Relaxed point defects in Ca2BN (Cmcm)

Each is one defect in a periodic cell, named by the atoms that it adds and removes. Nearby atoms may have rearranged, and its site needn't be the most stable one. Unless it was free, the lattice is the bulk crystal's, which may come from another functional.

One N vacancy (B16Ca32N15), relaxed in r2SCAN:
63
Lattice="-7.5314 0 6.5255 -7.5314 0 -6.5255 13.1799 -10.8005 0" pbc="T T T"
Ca -1.882 -4.35 -5.71
B 7.556 -10.684 -4.077
B 3.756 -10.616 -4.077
Ca 0.144 -6.469 -4.145
N -3.747 -4.04 -4.054
Ca -7.555 -1.664 -4.114
Ca -3.732 -1.748 -4.063
N -0.02 -4.037 -4.05
Ca 5.658 -9.094 -2.527
B -9.408 -0.167 -2.455
B -5.654 -0.202 -2.453
Ca 1.875 -9.117 -2.44
N 1.882 -6.839 -2.448
Ca -1.882 -4.27 -2.383
Ca -5.647 -4.192 -2.448
Ca 1.884 -4.192 -2.446
N -1.876 -7.248 -1.109
B 0.025 -10.684 -0.817
B 7.525 -10.665 -0.816
B 3.756 -10.636 -0.815
B 11.288 -10.616 -0.817
Ca -4.033 -6.409 -0.847
Ca 0.271 -6.397 -0.847
N -7.551 -4.037 -0.844
N 3.784 -4.04 -0.841
N -3.764 -3.945 -0.802
N -0.001 -3.934 -0.799
Ca -11.264 -1.748 -0.832
Ca -7.56 -1.741 -0.845
Ca -3.744 -1.684 -0.798
Ca -0.023 -1.664 -0.78
Ca 3.62 -6.478 -0.748
Ca 5.642 -9.173 0.816
Ca 1.896 -9.117 0.816
Ca 9.376 -9.097 0.816
Ca -1.874 -8.679 0.816
N 5.65 -6.894 0.816
N -5.665 -6.813 0.816
N 1.895 -6.826 0.816
Ca -1.883 -4.305 0.816
Ca -5.659 -4.18 0.816
Ca 1.895 -4.183 0.816
B -9.425 -0.203 0.816
B -5.655 -0.22 0.816
B -13.215 -0.135 0.816
B -1.833 -0.064 0.816
B 7.525 -10.665 2.448
B 3.756 -10.636 2.446
Ca 3.62 -6.478 2.38
N -3.764 -3.945 2.434
N -0.001 -3.934 2.43
Ca -3.744 -1.684 2.429
Ca -4.033 -6.409 2.478
Ca 0.271 -6.397 2.478
Ca -7.56 -1.741 2.476
N -1.876 -7.248 2.74
Ca -1.882 -4.27 4.014
Ca 1.875 -9.117 4.071
N 1.882 -6.839 4.079
B -9.408 -0.167 4.087
B -5.654 -0.202 4.084
Ca 5.658 -9.094 4.159
Ca 0.144 -6.469 5.776
